Relaxed surfaces of Li16Ca8Si7O32 (I-42m)

Miller indices refer to the conventional cell with roughly a = 10.1 Å, c = 13.0 Å. A slab's termination, or an adsorbate's site, needn't be the most stable one. Unless it was free, the lattice is the bulk crystal's, which may come from another functional.

A (101) slab (16 Ca, 32 Li, 64 O and 14 Si atoms), relaxed in r2SCAN with the first 55 atoms held:
126
Lattice="9.9778 0 0 4.9889 8.2703 0 0 0 31.03" pbc="T T F"
Li 4.885 2.172 12.446
Li 9.935 2.076 12.546
Li 7.504 6.221 12.526
Li 12.452 6.17 12.593
O 9.009 0.546 13.327
O 4.023 0.556 13.349
O 6.521 4.738 13.379
Si 7.407 3.365 13.451
O 11.419 4.701 13.51
O 6.431 2.053 13.601
Si 4.989 7.512 13.556
Si 9.978 7.512 13.556
O 1.532 2.016 13.733
Si 2.418 3.389 13.66
O 4.02 6.208 13.784
O 9.012 6.198 13.763
Li 7.463 0.585 14.518
Li 2.515 0.533 14.586
Li 4.947 4.678 14.565
O 8.382 3.445 14.734
Li 9.873 4.582 14.665
O 5.958 7.647 14.873
O 10.944 7.671 14.877
O 3.33 3.562 15.016
Ca 9.978 1.77 15.468
Ca 4.989 1.872 15.545
Ca 7.468 5.978 15.503
Ca 12.488 6.056 15.562
O 3.547 0.051 16.248
O 8.445 0.168 16.177
O 5.947 4.349 16.207
O 10.513 3.803 16.334
Li 7.641 3.236 16.446
Li 2.337 3.11 16.612
Li 5.031 7.312 16.558
Li 10.082 7.242 16.677
O 9.442 3.157 17.188
O 1.595 1.52 17.279
O 6.648 1.823 17.315
O 4.031 5.822 17.322
Si 7.56 0.472 17.518
Si 4.989 4.503 17.535
Si 2.571 0.264 17.552
O 4.031 3.184 17.748
O 6.648 7.183 17.754
O 11.573 7.485 17.79
O 9.442 5.849 17.881
Li 10.082 1.763 18.392
Li 5.031 1.693 18.512
Li 12.314 5.896 18.457
Li 7.641 5.77 18.624
O 10.513 5.202 18.735
O 8.536 0.684 18.821
O 3.456 0.568 18.892
O 5.947 4.657 18.862
Ca 10.062 7.656 7.77
O 4.126 1.325 7.867
Ca 14.706 8.226 8.025
O 10.652 2.005 8.159
O 8.586 6.182 8.248
O 13.604 6.283 8.33
Li 2.34 1.183 8.486
Li 9.89 4.791 8.586
Li 4.969 4.982 8.818
Li 5.206 2.074 9.147
O 6.556 7.769 9.216
O 4.033 0.692 9.256
O 11.615 7.781 9.353
Si 7.545 6.473 9.485
Si 9.992 2.294 9.623
O 9.081 3.617 9.62
Si 12.536 6.423 9.567
O 11.502 5.173 9.736
O 6.518 5.266 9.812
O 4.508 3.503 9.937
O 9.114 0.938 9.955
Li 7.397 3.697 10.363
Li 10.089 7.622 10.547
Li 2.608 3.608 10.561
Li 5.046 7.646 10.627
O 11.098 2.416 10.837
O 5.608 2.858 10.765
O 13.417 6.578 10.946
O 8.451 6.732 10.854
Ca 7.506 0.739 11.516
Ca 9.94 4.867 11.532
Ca 2.494 0.74 11.574
Ca 5.003 4.987 11.668
O 8.314 3.178 12.107
O 5.96 7.36 12.245
O 10.934 7.36 12.229
O 3.412 3.342 12.371
Ca 5.033 7.179 19.434
Ca 2.515 2.836 19.542
Ca 7.412 2.998 19.601
Ca 10.002 7.261 19.557
O 0.933 1.245 20.176
O 5.926 1.317 20.216
O 3.528 5.717 20.296
Li 7.528 0.213 20.43
Li 2.49 0.11 20.49
Li 9.868 4.375 20.479
O 8.487 5.704 20.512
Li 4.927 4.292 20.674
O 3.972 2.714 21.349
O 8.964 2.725 21.272
O 11.566 4.223 21.251
O 6.338 6.915 21.416
O 11.365 6.905 21.39
Si 9.979 1.475 21.529
Si 12.373 5.597 21.479
Si 5 1.469 21.589
O 6.548 4.232 21.584
Si 7.348 5.619 21.678
O 4.012 0.148 21.776
O 8.984 0.161 21.775
Li 4.614 6.623 22.102
Li 9.578 6.582 22.113
Li 2.326 3.001 22.431
Li 7.369 2.896 22.499
O 6.056 1.501 22.84
O 1.048 1.583 22.787
O 13.093 5.828 22.926
O 8.058 5.982 23.104
Ca 12.299 7.965 23.167
Ca 7.319 8.088 23.202

A (100) slab (24 Ca, 48 Li, 96 O and 21 Si atoms), relaxed in r2SCAN with the first 95 atoms held:
189
Lattice="9.9778 0 0 0 13.1922 0 0 0 33.0376" pbc="T T F"
O 1.659 4.326 12.971
O 8.318 8.866 12.971
O 3.456 2.32 13.062
O 6.584 4.063 13.125
O 3.394 9.129 13.125
O 6.521 10.873 13.062
O 8.536 2.27 13.189
O 1.442 10.923 13.189
Si 2.571 3.371 13.948
Li 5.093 4.929 13.866
Li 4.885 8.264 13.866
Si 7.407 9.821 13.948
Ca 2.51 0.049 14.008
Li 5.031 1.651 14.045
Li 0.042 4.945 14.004
Ca 7.499 6.547 14.04
Ca 2.479 6.645 14.04
Li 9.935 8.248 14.004
Li 4.947 11.541 14.045
Ca 7.468 13.143 14.008
Si 7.56 3.225 14.101
Si 2.418 9.967 14.101
Li 0.104 1.667 14.182
Li 9.873 11.525 14.182
O 1.595 2.533 14.923
O 3.547 4.326 14.859
O 6.431 8.866 14.859
O 8.382 10.659 14.923
O 8.445 4.276 14.986
O 1.532 8.916 14.986
O 6.648 2.27 15.077
O 3.33 10.923 15.077
O 0.969 5.694 15.55
O 9.009 7.498 15.55
O 4.031 0.924 15.553
O 5.955 5.673 15.561
O 4.023 7.52 15.561
O 5.947 12.269 15.553
O 9.442 1.282 15.983
O 0.536 11.91 15.983
Li 2.337 1.667 16.414
Li 7.641 11.525 16.414
Si 4.989 0 16.519
Ca 4.989 3.298 16.519
Ca 0 3.426 16.519
Li 2.515 4.945 16.476
Si 0 6.596 16.519
Si 4.989 6.596 16.519
Li 7.463 8.248 16.476
Ca 0 9.766 16.519
Ca 4.989 9.894 16.519
Li 7.641 1.667 16.623
Li 7.463 4.945 16.561
Li 2.515 8.248 16.561
Li 2.337 11.525 16.623
O 0.536 1.282 17.054
O 9.442 11.91 17.054
O 5.947 0.924 17.484
O 4.023 5.673 17.477
O 9.009 5.694 17.488
O 0.969 7.498 17.488
O 5.955 7.52 17.477
O 4.031 12.269 17.484
O 3.33 2.27 17.96
O 6.648 10.923 17.96
O 8.382 2.533 18.114
O 1.532 4.276 18.051
O 8.445 8.916 18.051
O 1.595 10.659 18.114
O 6.431 4.326 18.178
O 3.547 8.866 18.178
Li 9.873 1.667 18.855
Si 2.418 3.225 18.937
Si 7.56 9.967 18.937
Li 0.104 11.525 18.855
Ca 7.468 0.049 19.029
Li 4.947 1.651 18.993
Li 9.935 4.945 19.034
Ca 2.479 6.547 18.997
Ca 7.499 6.645 18.997
Li 0.042 8.248 19.034
Li 5.031 11.541 18.993
Ca 2.51 13.143 19.029
Si 7.407 3.371 19.089
Si 2.571 9.821 19.089
Li 4.885 4.929 19.171
Li 5.093 8.264 19.171
O 1.442 2.27 19.848
O 8.536 10.923 19.848
O 3.394 4.063 19.912
O 6.584 9.129 19.912
O 6.521 2.32 19.975
O 3.456 10.873 19.975
O 8.318 4.326 20.066
O 1.659 8.866 20.066
O 0.519 6.048 7.628
O 9.459 7.144 7.628
Li 8.784 5.46 8.097
Li 1.194 7.732 8.097
O 4.609 4.224 8.819
O 7.018 5.699 8.849
O 2.96 7.493 8.849
O 5.369 8.968 8.819
Ca 2.343 5.338 8.874
Ca 7.635 7.854 8.874
Li 3.579 2.734 9.016
Li 6.399 10.458 9.016
Si 5.996 4.653 9.507
Si 3.982 8.539 9.507
O 6.83 3.408 10.196
O 3.147 9.784 10.196
O 2.427 3.089 10.332
O 7.551 10.103 10.332
O 9.269 1.189 10.632
O 0.843 5.501 10.565
O 9.134 7.691 10.565
O 0.708 12.003 10.632
O 5.545 5.436 11.037
O 4.433 7.757 11.037
Li 7.662 1.847 11.225
Li 2.316 11.345 11.225
Ca 0.272 3.176 11.287
Ca 9.705 10.016 11.287
Si 4.989 0 11.435
Li 2.491 4.704 11.406
Si 0 6.596 11.446
Li 7.487 8.488 11.406
Si 0 0 11.474
Li 2.458 1.676 11.518
Li 7.52 11.516 11.518
Ca 5.011 3.156 11.595
Li 7.397 4.828 11.632
Li 2.58 8.364 11.632
Ca 4.967 10.037 11.595
O 4.331 5.227 11.89
O 5.647 7.965 11.89
O 5.95 0.914 12.357
O 8.939 5.734 12.411
O 1.038 7.458 12.411
O 4.028 12.278 12.357
O 1.08 0.816 12.464
O 8.898 12.376 12.464
O 8.898 0.816 20.573
O 1.038 5.734 20.626
O 8.939 7.458 20.626
O 1.08 12.376 20.573
O 4.028 0.914 20.68
O 5.95 12.278 20.68
O 5.647 5.227 21.148
O 4.331 7.965 21.148
Ca 4.967 3.156 21.443
Li 2.58 4.828 21.405
Li 7.397 8.364 21.405
Ca 5.011 10.037 21.443
Li 7.52 1.676 21.52
Li 2.458 11.516 21.52
Si 0 0 21.563
Si 4.989 0 21.603
Li 7.487 4.704 21.631
Si 0 6.596 21.592
Li 2.491 8.488 21.631
Li 2.316 1.847 21.812
Ca 9.705 3.176 21.751
Ca 0.272 10.016 21.751
Li 7.662 11.345 21.812
O 4.433 5.436 22.001
O 5.545 7.757 22.001
O 0.708 1.189 22.406
O 9.269 12.003 22.406
O 9.134 5.501 22.473
O 0.843 7.691 22.473
O 7.551 3.089 22.706
O 2.427 10.103 22.706
O 3.147 3.408 22.842
O 6.83 9.784 22.842
Si 3.982 4.653 23.531
Si 5.996 8.539 23.531
Li 6.399 2.734 24.022
Li 3.579 10.458 24.022
O 5.369 4.224 24.218
Ca 7.635 5.338 24.163
O 2.96 5.699 24.189
O 7.018 7.493 24.189
Ca 2.343 7.854 24.163
O 4.609 8.968 24.218
Li 1.194 5.46 24.941
Li 8.784 7.732 24.941
O 9.459 6.048 25.409
O 0.519 7.144 25.409

A (001) slab (16 Ca, 32 Li, 64 O and 14 Si atoms), relaxed in r2SCAN with the first 41 atoms held:
126
Lattice="9.9778 0 0 0 9.9778 0 0 0 28.1962" pbc="T T F"
O 6.584 3.394 11.694
O 3.394 6.584 11.694
Ca 0 0 12.331
Si 2.571 2.571 12.387
Si 7.407 7.407 12.387
Ca 4.989 0 12.459
Si 7.56 2.418 12.532
Ca 0 4.989 12.459
Si 2.418 7.56 12.532
Ca 4.989 4.989 12.587
O 1.595 1.595 13.224
O 8.382 8.382 13.224
O 3.456 3.456 13.438
O 6.521 6.521 13.438
O 6.648 1.442 13.488
O 8.536 3.33 13.488
O 1.442 6.648 13.488
O 3.33 8.536 13.488
Li 2.337 0.104 14.09
Li 0.104 2.337 14.09
Li 5.031 2.474 14.106
Li 7.504 4.947 14.106
Li 2.474 5.031 14.106
Li 4.947 7.504 14.106
Li 9.873 7.641 14.09
Li 7.641 9.873 14.09
O 9.442 0.536 14.475
O 0.536 9.442 14.475
O 4.031 0.966 14.834
O 0.966 4.031 14.834
O 9.012 5.947 14.834
O 5.947 9.012 14.834
O 5.958 4.02 14.856
O 4.02 5.958 14.856
Ca 2.51 2.51 15.709
Ca 7.468 7.468 15.709
Si 4.989 0 15.758
Ca 7.468 2.51 15.806
Si 0 4.989 15.758
Si 4.989 4.989 15.758
Ca 2.51 7.468 15.806
O 5.525 4.453 7.443
O 4.453 5.525 7.443
Li 2.436 0.303 8.123
O 8.97 1.008 8.149
Li 0.303 2.436 8.123
Ca 3.606 3.606 8.139
Ca 6.372 6.372 8.139
Li 9.675 7.542 8.123
O 1.008 8.97 8.149
Li 7.542 9.675 8.123
O 4.071 1.1 8.176
O 1.1 4.071 8.176
O 8.878 5.907 8.176
O 5.907 8.878 8.176
Si 0 0 8.991
Si 4.989 0 8.979
Si 0 4.989 8.979
Ca 7.563 2.414 9.465
Ca 2.414 7.563 9.465
O 1.012 1.012 9.776
O 8.966 8.966 9.776
O 6.027 0.873 9.941
O 9.105 3.951 9.941
O 0.873 6.027 9.941
O 3.951 9.105 9.941
O 4.456 4.456 10.244
O 5.522 5.522 10.244
Li 2.581 0.302 10.682
Li 0.302 2.581 10.682
Li 9.675 7.397 10.682
Li 7.397 9.675 10.682
Li 5.041 2.57 10.777
Li 7.407 4.937 10.777
Li 2.57 5.041 10.777
Li 4.937 7.407 10.777
O 8.446 1.531 11.463
O 3.608 1.647 11.531
O 1.647 3.608 11.531
O 8.331 6.37 11.531
O 6.37 8.331 11.531
O 1.531 8.446 11.463
O 5.957 0.938 16.696
O 4.026 4.026 16.664
O 9.04 4.021 16.696
O 0.938 5.957 16.696
O 5.952 5.952 16.664
O 4.021 9.04 16.696
O 0.533 0.533 17.179
O 9.445 9.445 17.179
Li 4.967 2.465 17.401
Li 2.465 4.967 17.401
Li 7.513 5.011 17.401
Li 5.011 7.513 17.401
Li 7.689 0.093 17.611
Li 9.885 2.289 17.611
Li 0.093 7.689 17.611
Li 2.289 9.885 17.611
O 6.512 3.466 17.954
O 3.466 6.512 17.954
O 3.384 1.52 18.058
O 1.52 3.384 18.058
O 8.458 6.594 18.058
O 6.594 8.458 18.058
O 8.356 1.622 18.477
O 1.622 8.356 18.477
Ca 4.989 4.989 18.732
Ca 4.989 0 18.806
Ca 0 4.989 18.806
Si 2.452 2.452 19.052
Si 7.526 7.526 19.052
Si 7.321 2.657 19.166
Si 2.657 7.321 19.166
Ca 0 0 19.392
O 3.499 3.499 19.876
O 6.479 6.479 19.876
O 6.146 1.825 19.966
O 8.153 3.832 19.966
O 1.825 6.146 19.966
O 3.832 8.153 19.966
O 1.582 1.582 20.063
O 8.396 8.396 20.063
Li 4.68 2.417 20.731
Li 2.417 4.68 20.731
Li 7.56 5.297 20.731
Li 5.297 7.56 20.731

A (112) slab (24 Ca, 48 Li, 96 O and 21 Si atoms), relaxed in r2SCAN with the first 63 atoms held:
189
Lattice="9.6585 0 0 0 14.1108 0 0 0 29.4244" pbc="T T F"
O 4.219 2.167 12.328
O 4.219 11.944 12.328
O 9.007 2.167 12.365
O 9.014 4.888 12.372
O 9.014 9.223 12.372
O 9.007 11.943 12.365
O 4.073 4.799 12.484
O 4.073 9.312 12.484
O 6.755 3.522 12.789
O 6.755 10.588 12.789
Ca 3.638 0 12.95
O 1.873 3.374 12.883
Li 5.817 5.329 12.93
Li 5.817 8.781 12.93
O 1.873 10.737 12.883
Ca 8.397 0 12.992
Si 8.38 3.528 13.043
Ca 8.43 7.055 13.023
Si 8.38 10.583 13.043
Li 1.176 1.578 13.055
Li 5.996 1.748 13.075
Si 3.501 3.42 13.096
Li 1.149 5.247 13.052
Ca 3.463 7.055 13.137
Li 1.149 8.864 13.052
Si 3.501 10.691 13.096
Li 5.996 12.362 13.075
Li 1.176 12.532 13.055
O 2.174 0.757 14.516
O 2.174 13.353 14.516
O 8.743 3.533 14.647
O 6.717 5.72 14.596
O 6.717 8.39 14.596
O 8.743 10.578 14.647
O 3.824 3.374 14.706
O 3.824 10.737 14.706
O 6.942 1.335 14.806
O 1.914 5.685 14.793
O 1.914 8.426 14.793
O 6.942 12.776 14.806
O 4.676 0 15.143
O 4.466 7.055 15.238
O 9.34 7.055 15.175
Si 6.098 7.055 15.325
Li 3.698 1.578 15.413
Li 3.703 5.247 15.44
Li 8.508 5.307 15.424
Li 8.508 8.804 15.424
Li 3.703 8.864 15.44
Li 3.698 12.532 15.413
Si 6.256 0 15.473
Ca 6.128 3.528 15.452
Ca 1.265 3.55 15.488
Si 1.298 7.055 15.452
Ca 1.265 10.561 15.488
Ca 6.128 10.583 15.452
Li 8.665 1.726 15.592
Li 8.665 12.385 15.592
O 9.528 0 15.872
O 0.976 0 16.906
O 6.534 7.055 16.879
O 1.683 7.055 17.047
O 6.453 0 17.096
Li 5.483 4.943 7.416
Li 5.483 9.168 7.416
O 3.676 4.926 7.629
O 3.676 9.185 7.629
O 8.753 4.926 7.728
O 8.753 9.184 7.728
O 3.792 2.079 7.754
O 8.511 2.088 7.775
O 3.792 12.032 7.754
O 8.511 12.022 7.775
Li 0.661 2.036 8.057
Li 5.587 2.111 8.094
Li 0.93 5.094 8.059
Li 0.93 9.017 8.059
Li 5.587 12 8.094
Li 0.661 12.075 8.057
O 6.424 3.67 8.244
Ca 8.068 7.055 8.168
O 6.424 10.441 8.244
O 1.579 3.487 8.258
Si 3.192 3.522 8.297
Si 8.048 3.579 8.316
Si 8.048 10.532 8.316
O 1.579 10.624 8.258
Si 3.192 10.589 8.297
Ca 3.102 0 8.402
Ca 7.875 0 8.416
O 6.042 6.309 8.587
Ca 3.898 7.055 8.637
O 6.042 7.802 8.587
O 1.49 1.29 9.723
O 1.49 12.82 9.723
O 6.33 1.313 9.794
O 6.33 12.798 9.794
O 3.606 3.557 9.917
O 3.606 10.554 9.917
O 8.365 3.574 9.954
O 1.617 5.724 9.993
O 1.617 8.386 9.993
O 8.365 10.537 9.954
O 4.115 0 10.441
O 8.9 0 10.412
O 8.983 7.055 10.401
Si 0.877 0 10.509
Si 5.741 0 10.578
Li 3.394 1.793 10.611
Li 8.185 1.808 10.632
Ca 1.019 3.479 10.572
Ca 5.801 3.529 10.561
Li 8.469 5.277 10.627
Li 8.469 8.834 10.627
Ca 1.019 10.632 10.572
Ca 5.801 10.582 10.561
Li 3.394 12.318 10.611
Li 8.185 12.302 10.632
Si 0.965 7.055 10.661
Li 3.397 5.254 10.795
Li 3.397 8.857 10.795
O 4.337 7.055 10.979
O 5.537 7.055 11.898
O 1.322 0 12.056
O 6.225 0 12.144
O 1.241 7.055 12.283
O 9.418 4.868 17.125
O 9.418 9.243 17.125
O 4.557 2.168 17.227
O 4.523 4.869 17.165
O 4.523 9.242 17.165
O 4.557 11.943 17.227
O 9.244 2.272 17.367
O 9.244 11.838 17.367
O 2.293 3.524 17.62
Ca 8.815 7.055 17.612
O 2.293 10.586 17.62
Li 1.324 1.668 17.707
Li 1.324 12.443 17.707
Li 6.335 1.756 17.835
O 7.061 3.723 17.75
Li 1.478 5.349 17.831
Ca 3.804 7.055 17.8
Li 1.478 8.762 17.831
O 7.061 10.388 17.75
Li 6.335 12.355 17.835
Si 3.932 3.531 17.891
Si 3.932 10.58 17.891
Ca 3.957 0 17.974
Si 8.698 3.668 17.97
Si 8.698 10.443 17.97
Ca 8.654 0 18.058
Li 6.203 5.732 18.095
Li 6.203 8.379 18.095
O 7.626 6.302 19.304
O 7.626 7.809 19.304
O 2.178 1.315 19.381
O 2.178 12.796 19.381
O 4.24 3.564 19.526
O 5.004 7.055 19.515
O 4.24 10.547 19.526
O 7.015 1.389 19.596
O 8.977 3.796 19.606
O 1.958 5.714 19.588
O 1.958 8.397 19.588
O 8.977 10.315 19.606
O 7.015 12.722 19.596
Ca 1.73 3.544 19.871
Ca 6.527 3.617 19.934
Ca 6.527 10.493 19.934
Ca 1.73 10.567 19.871
O 4.832 0 20.107
Si 1.61 0 20.214
O 9.653 0 20.242
Si 6.432 0 20.316
Li 8.951 5.678 20.393
Li 8.951 8.433 20.393
Si 1.713 7.055 20.559
Li 3.645 1.23 20.793
Li 4.059 5.937 20.797
Li 4.059 8.174 20.797
Li 3.645 12.881 20.793
O 5.543 7.055 20.899
Li 8.445 1.193 20.992
Li 8.445 12.917 20.992
O 0.197 7.055 21.08
O 2.414 0 21.602
O 2.866 7.055 21.657
O 7.15 0 21.751
